Relaxed structures: Pm-3m LaAlO3(110) on P-4m2 InGaSb2(100) [zincblende (110)]

3 cells of LaAlO3(110) on 2 of InGaSb2(100), with [1-11] along [001]; the film is strained by −2.3% and −3.9% in the plane and +1.8% along its normal. The learned potential PET-MAD placed the film on the substrate, for up to three pairs of terminations. DFT then relaxed up to 6 Å on each side of the interface, with the rest of the substrate held and the rest of the film rigid, and the same atoms of each slab alone.

The strained slab of Pm-3m LaAlO3(110) alone (21 Al, 21 La and 63 O atoms), relaxed in r2SCAN+rVV10:
105
Lattice="0 6.3882 0 -8.8893 0 0 0 0 32" pbc="T T F"
O -4.76 1.305 6.777
O -1.798 3.435 6.777
O -7.724 5.565 6.776
O -7.271 1.703 7.638
O -4.309 3.832 7.638
O -1.345 5.961 7.639
La -2.73 1.59 7.758
La -8.656 3.719 7.757
La -5.693 5.849 7.757
Al -8.564 0.37 7.875
Al -5.601 2.499 7.875
Al -2.638 4.629 7.875
O -0.505 1.569 9.101
O -6.432 3.697 9.101
O -3.469 5.827 9.101
O -4.991 1.618 9.322
O -2.027 3.748 9.322
O -7.953 5.877 9.322
Al -4.2 0.485 10.549
Al -1.237 2.615 10.549
Al -7.163 4.744 10.549
O -2.713 1.543 10.557
La -7.176 1.567 10.585
O -8.639 3.673 10.557
La -4.213 3.696 10.585
O -5.676 5.802 10.558
La -1.25 5.825 10.585
O -0.486 1.533 11.893
O -6.413 3.663 11.893
O -3.449 5.792 11.893
O -4.926 1.528 11.962
O -1.963 3.657 11.962
O -7.889 5.787 11.962
Al -8.649 0.491 13.284
O -7.168 1.556 13.284
La -2.723 1.556 13.284
Al -5.686 2.621 13.284
La -8.649 3.685 13.284
O -4.205 3.685 13.284
Al -2.723 4.75 13.284
La -5.686 5.815 13.284
O -1.242 5.815 13.284
O -4.946 1.556 14.643
O -0.501 1.556 14.643
O -6.427 3.685 14.643
O -1.982 3.685 14.643
O -7.909 5.815 14.643
O -3.464 5.815 14.643
Al -4.205 0.491 16.001
La -7.168 1.556 16.001
O -2.723 1.556 16.001
Al -1.242 2.621 16.001
O -8.649 3.685 16.001
La -4.205 3.685 16.001
Al -7.168 4.75 16.001
O -5.686 5.815 16.001
La -1.242 5.815 16.001
O -4.946 1.556 17.359
O -0.501 1.556 17.359
O -6.427 3.685 17.359
O -1.982 3.685 17.359
O -7.909 5.815 17.359
O -3.464 5.815 17.359
Al -8.649 0.491 18.717
O -7.168 1.556 18.717
La -2.723 1.556 18.717
Al -5.686 2.621 18.717
La -8.649 3.685 18.717
O -4.205 3.685 18.717
Al -2.723 4.75 18.717
La -5.686 5.815 18.717
O -1.242 5.815 18.717
O -4.927 1.531 20.035
O -1.964 3.661 20.035
O -7.89 5.79 20.035
O -0.487 1.539 20.095
O -6.414 3.668 20.095
O -3.451 5.797 20.095
Al -4.199 0.486 21.441
O -2.716 1.546 21.43
La -7.178 1.566 21.397
Al -1.236 2.615 21.441
O -8.642 3.676 21.43
La -4.215 3.695 21.397
Al -7.163 4.744 21.441
O -5.679 5.805 21.43
La -1.252 5.824 21.397
O -4.989 1.619 22.669
O -2.026 3.748 22.669
O -7.952 5.878 22.669
O -0.503 1.569 22.876
O -6.429 3.698 22.876
O -3.466 5.828 22.876
Al -8.567 0.375 24.119
Al -5.604 2.504 24.119
Al -2.641 4.634 24.119
La -2.737 1.597 24.196
La -8.663 3.727 24.196
La -5.7 5.856 24.196
O -7.275 1.708 24.369
O -4.312 3.838 24.369
O -1.349 5.967 24.369
O -4.753 1.294 25.212
O -1.79 3.424 25.212
O -7.716 5.553 25.212

The interface (21 Al, 10 Ga, 10 In, 21 La, 63 O and 20 Sb atoms), relaxed in r2SCAN+rVV10:
145
Lattice="0 6.3882 0 -8.8893 0 0 0 0 53.76" pbc="T T F"
Sb -4.447 1.559 6.604
Sb -0.003 1.559 6.604
Ga -6.67 2.757 7.465
Ga -2.225 2.757 7.465
In -8.887 0.079 9.037
In -4.442 0.079 9.037
Sb -6.668 4.736 9.197
Sb -2.223 4.736 9.197
Sb -4.445 1.708 11.365
Sb 0 1.708 11.365
Ga -6.667 3.194 11.365
Ga -2.222 3.194 11.365
In -4.445 0 13.587
In 0 0 13.587
Sb -6.667 4.681 13.587
Sb -2.222 4.681 13.587
Sb -4.445 1.708 15.81
Sb 0 1.708 15.81
Ga -6.667 3.194 15.81
Ga -2.222 3.194 15.81
In -4.445 0 18.032
In 0 0 18.032
Sb -6.667 4.681 18.032
Sb -2.222 4.681 18.032
Sb -4.445 1.708 20.254
Sb 0 1.708 20.254
Ga -6.667 3.194 20.254
Ga -2.222 3.194 20.254
Sb -2.239 4.7 22.439
In -0.023 0.014 22.489
Sb -6.688 4.686 22.486
In -4.461 6.383 22.482
Ga -6.667 3.059 24.623
Sb -4.429 1.665 24.726
Sb -0.088 1.795 24.669
Ga -2.329 3.272 24.669
Sb -6.525 4.901 26.529
In -0.141 6.186 26.576
Sb -2.336 4.646 26.894
In -4.386 0.313 27.181
O -6.345 4.335 28.511
O -0.209 0.374 28.673
O -3.33 2.386 28.72
La -1.284 2.228 29.703
O -8.678 4.237 29.651
La -4.15 4.317 29.681
O -2.654 0.048 29.848
La -7.064 0.068 29.823
Al -4.136 1.202 29.822
O -5.766 2.135 29.811
Al -1.106 5.498 29.819
Al -7.105 3.353 29.876
O -1.963 4.288 31.038
O -4.901 0.046 31.1
O -7.929 2.196 31.064
O -6.431 4.359 31.188
O -0.417 6.369 31.248
O -3.498 2.163 31.274
O -7.096 0.119 32.512
La -2.688 0.072 32.489
Al -8.611 1.144 32.506
La -5.639 2.209 32.531
O -1.212 2.196 32.499
Al -2.693 3.268 32.503
La -8.631 4.327 32.545
O -4.164 4.348 32.52
Al -5.635 5.413 32.516
O -7.87 2.231 33.85
O -1.921 4.353 33.835
O -4.892 0.098 33.857
O -0.436 0.092 33.901
O -3.412 2.239 33.916
O -6.388 4.357 33.881
La -7.13 0.08 35.234
O -2.685 0.08 35.234
Al -4.167 1.145 35.234
O -5.648 2.21 35.234
La -1.203 2.21 35.234
Al -7.13 3.275 35.234
O -8.611 4.339 35.234
La -4.167 4.339 35.234
Al -1.203 5.404 35.234
O -4.907 0.08 36.592
O -0.463 0.08 36.592
O -7.87 2.21 36.592
O -3.426 2.21 36.592
O -6.389 4.339 36.592
O -1.944 4.339 36.592
O -7.13 0.08 37.95
La -2.685 0.08 37.95
Al -8.611 1.145 37.95
La -5.648 2.21 37.95
O -1.203 2.21 37.95
Al -2.685 3.275 37.95
La -8.611 4.339 37.95
O -4.167 4.339 37.95
Al -5.648 5.404 37.95
O -4.907 0.08 39.308
O -0.463 0.08 39.308
O -7.87 2.21 39.308
O -3.426 2.21 39.308
O -6.389 4.339 39.308
O -1.944 4.339 39.308
La -7.13 0.08 40.666
O -2.685 0.08 40.666
Al -4.167 1.145 40.666
O -5.648 2.21 40.666
La -1.203 2.21 40.666
Al -7.13 3.275 40.666
O -8.611 4.339 40.666
La -4.167 4.339 40.666
Al -1.203 5.404 40.666
O -4.894 0.098 42.044
O -0.444 0.105 41.984
O -7.857 2.227 42.044
O -3.407 2.234 41.984
O -6.37 4.364 41.984
O -1.931 4.356 42.044
La -2.696 0.071 43.346
La -5.659 2.2 43.346
La -8.622 4.33 43.346
O -7.122 0.09 43.379
Al -8.606 1.151 43.391
O -1.196 2.219 43.379
Al -2.68 3.28 43.391
O -4.159 4.349 43.379
Al -5.643 5.41 43.391
O -0.506 0.017 44.619
O -3.469 2.147 44.619
O -6.432 4.276 44.619
O -4.909 0.068 44.826
O -7.872 2.197 44.826
O -1.946 4.326 44.826
La -7.143 0.039 46.146
Al -4.084 1.261 46.069
La -1.217 2.168 46.146
Al -7.047 3.391 46.069
La -4.18 4.298 46.146
Al -1.121 5.52 46.069
O -5.756 2.058 46.319
O -8.719 4.187 46.319
O -2.792 6.316 46.319
O -0.27 0.342 47.162
O -3.234 2.471 47.162
O -6.197 4.601 47.162
